Relaxed structures from a DFT study of gaseous SbMe2(SMe); name: (methanethiolato)dimethylantimony

They can include metastable forms and fragments. An ion may have rearranged or come apart. Learned potentials proposed many of the starting structures.

The neutral form of SbMe2(SMe) (3 C, 9 H, 1 S and 1 Sb atoms, singlet), relaxed in ωB97X-D3(BJ):
14
pbc="F F F"
Sb -0.842 -0.008 -0.366
C -1.518 0.431 1.612
H -0.706 0.886 2.196
H -2.364 1.133 1.562
H -1.846 -0.493 2.108
C -0.076 1.96 -0.707
H -0.909 2.668 -0.83
H 0.547 2.271 0.143
H 0.535 1.967 -1.621
C 1.441 -2.253 -0.923
S 1.216 -0.996 0.365
H 2.336 -2.833 -0.657
H 1.603 -1.797 -1.91
H 0.582 -2.936 -0.972

The cation of SbMe2(SMe) (3 C, 9 H, 1 S and 1 Sb atoms, charge +1, doublet), relaxed in ωB97X-D3(BJ):
14
pbc="F F F"
Sb -0.984 0.154 0.158
C -1.122 1.151 2.01
H -0.115 1.504 2.276
H -1.812 2 1.907
H -1.498 0.449 2.765
C 0.208 1.336 -1.129
H -0.283 2.313 -1.242
H 1.192 1.453 -0.653
H 0.3 0.849 -2.108
C 0.867 -2.265 -0.936
S 0.218 -1.765 0.68
H 1.516 -3.128 -0.734
H 1.463 -1.466 -1.395
H 0.052 -2.585 -1.598

The anion of SbMe2(SMe) (3 C, 9 H, 1 S and 1 Sb atoms, charge -1, doublet), relaxed in ωB97X-D3(BJ):
14
pbc="F F F"
Sb -0.83 0.706 -0.788
C -1.566 0.156 1.17
H -0.714 -0.228 1.752
H -2.013 1.022 1.683
H -2.329 -0.635 1.082
C 0.411 2.297 -0.019
H -0.203 3.078 0.457
H 1.114 1.874 0.715
H 0.988 2.744 -0.842
C 0.992 -2.309 -1.093
S 1.551 -0.782 -0.297
H 1.815 -2.795 -1.643
H 0.183 -2.092 -1.815
H 0.601 -3.036 -0.361

The neutral form of SbMe(SMe) (2 C, 6 H, 1 S and 1 Sb atoms, doublet), relaxed in ωB97X-D3(BJ):
10
pbc="F F F"
Sb -0.561 -0.501 -1.077
C 1.307 -0.077 -2.041
H 1.516 0.991 -1.988
H 2.11 -0.627 -1.548
H 1.251 -0.382 -3.087
C -1.245 0.094 2.018
S 0.23 0.353 0.996
H -2.093 0.662 1.633
H -1.503 -0.963 2.073
H -1.01 0.451 3.021

The cation of SbMe(SMe) (2 C, 6 H, 1 S and 1 Sb atoms, charge +1, singlet), relaxed in ωB97X-D3(BJ):
10
pbc="F F F"
Sb -0.502 -0.5 -1.059
C 1.302 -0.043 -2.053
H 1.069 0.623 -2.888
H 2.023 0.426 -1.385
H 1.709 -0.971 -2.463
C -1.245 0.065 2.052
S 0.171 0.33 0.946
H -1.553 1.042 2.424
H -2.076 -0.421 1.544
H -0.899 -0.552 2.88

The anion of SbMe(SMe) (2 C, 6 H, 1 S and 1 Sb atoms, charge -1, singlet), relaxed in ωB97X-D3(BJ):
10
pbc="F F F"
Sb -1.832 0.065 -0.524
C -0.354 -1.08 -1.672
H 0.631 -0.608 -1.641
H -0.278 -2.099 -1.288
H -0.686 -1.119 -2.716
C 0.601 1.068 1.563
S -0.684 -0.217 1.604
H 1.294 0.891 0.738
H 0.148 2.052 1.43
H 1.16 1.047 2.506
